Relaxed structures from a DFT study of the reaction SiHCl3(g) → SiHCl2* + Cl* (dissociative adsorption) at two neighbouring atoms of a step's edge (bare Si and bare Si) on otherwise H-covered 4H-SiC(000-1) with bilayer steps

They can include metastable forms and reference structures, such as a clean host or a free molecule. Learned potentials proposed many of the starting structures, and made any amorphous part.

A slab (C80Cl3H71Si81, net moment 2 μB), relaxed in r2SCAN+rVV10 with the first 96 atoms held:
235
Lattice="12.2996 0 0 0 21.3035 0 0 0 25" pbc="T T F"
H 0 0 6
H 3.075 0 6
H 6.15 0 6
H 9.225 0 6
H 1.537 2.663 6
H 4.612 2.663 6
H 7.687 2.663 6
H 10.762 2.663 6
H 0 5.326 6
H 3.075 5.326 6
H 6.15 5.326 6
H 9.225 5.326 6
H 1.537 7.989 6
H 4.612 7.989 6
H 7.687 7.989 6
H 10.762 7.989 6
H 0 10.652 6
H 3.075 10.652 6
H 6.15 10.652 6
H 9.225 10.652 6
H 1.537 13.315 6
H 4.612 13.315 6
H 7.687 13.315 6
H 10.762 13.315 6
H 0 15.978 6
H 3.075 15.978 6
H 6.15 15.978 6
H 9.225 15.978 6
H 1.537 18.641 6
H 4.612 18.641 6
H 7.687 18.641 6
H 10.762 18.641 6
Si 0 0 7.49
Si 3.075 0 7.49
Si 6.15 0 7.49
Si 9.225 0 7.49
Si 1.537 2.663 7.49
Si 4.612 2.663 7.49
Si 7.687 2.663 7.49
Si 10.762 2.663 7.49
Si 0 5.326 7.49
Si 3.075 5.326 7.49
Si 6.15 5.326 7.49
Si 9.225 5.326 7.49
Si 1.537 7.989 7.49
Si 4.612 7.989 7.49
Si 7.687 7.989 7.49
Si 10.762 7.989 7.49
Si 0 10.652 7.49
Si 3.075 10.652 7.49
Si 6.15 10.652 7.49
Si 9.225 10.652 7.49
Si 1.537 13.315 7.49
Si 4.612 13.315 7.49
Si 7.687 13.315 7.49
Si 10.762 13.315 7.49
Si 0 15.978 7.49
Si 3.075 15.978 7.49
Si 6.15 15.978 7.49
Si 9.225 15.978 7.49
Si 1.537 18.641 7.49
Si 4.612 18.641 7.49
Si 7.687 18.641 7.49
Si 10.762 18.641 7.49
C 0 1.775 8.117
C 3.075 1.775 8.117
C 6.15 1.775 8.117
C 9.225 1.775 8.117
C 1.537 4.438 8.117
C 4.612 4.438 8.117
C 7.687 4.438 8.117
C 10.762 4.438 8.117
C 0 7.101 8.117
C 3.075 7.101 8.117
C 6.15 7.101 8.117
C 9.225 7.101 8.117
C 1.537 9.764 8.117
C 4.612 9.764 8.117
C 7.687 9.764 8.117
C 10.762 9.764 8.117
C 0 12.427 8.117
C 3.075 12.427 8.117
C 6.15 12.427 8.117
C 9.225 12.427 8.117
C 1.537 15.09 8.117
C 4.612 15.09 8.117
C 7.687 15.09 8.117
C 10.762 15.09 8.117
C 0 17.753 8.117
C 3.075 17.753 8.117
C 6.15 17.753 8.117
C 9.225 17.753 8.117
C 1.537 20.416 8.117
C 4.612 20.416 8.117
C 7.687 20.416 8.117
C 10.762 20.416 8.117
Si 0 1.779 10.002
Si 3.075 1.781 10.003
Si 6.149 1.78 10.002
Si 9.225 1.78 10.002
Si 1.539 4.442 10.001
Si 4.612 4.443 10.001
Si 7.687 4.442 10
Si 10.762 4.441 9.998
Si 0 7.103 9.999
Si 3.075 7.104 9.998
Si 6.149 7.105 9.999
Si 9.224 7.103 10.001
Si 1.534 9.762 9.997
Si 4.614 9.765 9.996
Si 7.69 9.762 9.998
Si 10.762 9.76 10
Si -0.001 12.422 9.999
Si 3.074 12.421 9.999
Si 6.151 12.421 9.999
Si 9.225 12.422 9.999
Si 1.537 15.088 10.008
Si 4.612 15.088 10.008
Si 7.687 15.088 10.008
Si 10.762 15.088 10.008
Si 0 17.746 10.014
Si 3.075 17.746 10.014
Si 6.15 17.746 10.014
Si 9.225 17.746 10.014
Si 1.538 20.423 9.986
Si 4.612 20.423 9.986
Si 7.687 20.423 9.986
Si 10.762 20.422 9.986
C 1.538 0.889 10.591
C 4.612 0.889 10.591
C 7.687 0.889 10.591
C 10.762 0.889 10.591
C 0 3.555 10.591
C 3.076 3.556 10.593
C 6.149 3.555 10.592
C 9.225 3.555 10.592
C 1.539 6.22 10.58
C 4.612 6.221 10.581
C 7.685 6.218 10.584
C 10.763 6.216 10.583
C 0 8.874 10.632
C 3.075 8.881 10.621
C 6.15 8.882 10.623
C 9.225 8.873 10.632
C 1.537 11.532 10.632
C 4.612 11.532 10.633
C 7.688 11.532 10.632
C 10.762 11.532 10.631
C 0 14.193 10.629
C 3.075 14.192 10.629
C 6.15 14.192 10.629
C 9.225 14.194 10.629
C 0 19.537 10.567
C 3.075 19.536 10.568
C 6.15 19.536 10.568
C 9.225 19.536 10.567
C 1.538 16.865 10.664
C 4.612 16.865 10.664
C 7.687 16.865 10.664
C 10.762 16.866 10.664
H 1.538 0.884 11.692
H 4.612 0.885 11.692
H 7.687 0.884 11.692
H 10.763 0.884 11.692
H 3.076 3.56 11.695
H 6.148 3.557 11.693
H 9.225 3.559 11.693
H 12.297 3.554 11.692
H 1.543 6.212 11.68
H 4.612 6.22 11.682
H 7.678 6.209 11.685
H 10.765 6.199 11.682
H 0 19.584 11.661
H 3.075 19.584 11.661
H 6.15 19.584 11.661
H 9.225 19.584 11.661
Si 3.074 8.868 12.496
Si 6.153 8.863 12.503
Si 9.229 8.861 12.513
Si 12.294 8.861 12.512
Si 1.538 11.512 12.52
Si 4.613 11.512 12.52
Si 7.687 11.511 12.52
Si 10.762 11.514 12.521
Si 0.001 14.171 12.517
Si 3.075 14.169 12.517
Si 6.15 14.169 12.517
Si 9.225 14.171 12.517
Si 1.538 16.84 12.565
Si 4.612 16.838 12.565
Si 7.687 16.84 12.565
Si 10.762 16.84 12.565
H 9.237 7.46 13.036
H 12.287 7.46 13.034
C 1.532 9.724 13.128
C 4.612 9.723 13.135
C 7.694 9.727 13.127
C 10.762 9.735 13.121
C 0 12.394 13.119
C 3.075 12.391 13.12
C 6.15 12.391 13.12
C 9.225 12.395 13.118
C 1.538 15.046 13.115
C 4.612 15.044 13.115
C 7.687 15.046 13.115
C 10.763 15.046 13.115
C 0 17.597 13.314
C 3.075 17.596 13.314
C 6.15 17.596 13.314
C 9.225 17.596 13.314
H 0.001 18.687 13.302
H 3.077 18.686 13.302
H 6.149 18.686 13.302
H 9.224 18.687 13.302
Cl 1.474 4.823 14.15
H 1.535 9.731 14.226
H 4.611 9.729 14.233
H 7.693 9.729 14.225
H 10.762 9.735 14.22
H 0 12.402 14.219
H 3.075 12.402 14.22
H 6.15 12.402 14.22
H 9.225 12.403 14.219
H 1.538 15.035 14.216
H 4.612 15.034 14.216
H 7.687 15.035 14.216
H 10.762 15.035 14.216
Cl 4.769 5.154 14.298
H 0 17.296 14.37
H 3.075 17.295 14.371
H 6.15 17.295 14.371
H 9.225 17.296 14.37
Si 3.007 5.724 15.135
H 2.858 7.182 15.076
Cl 2.982 5.119 17.081
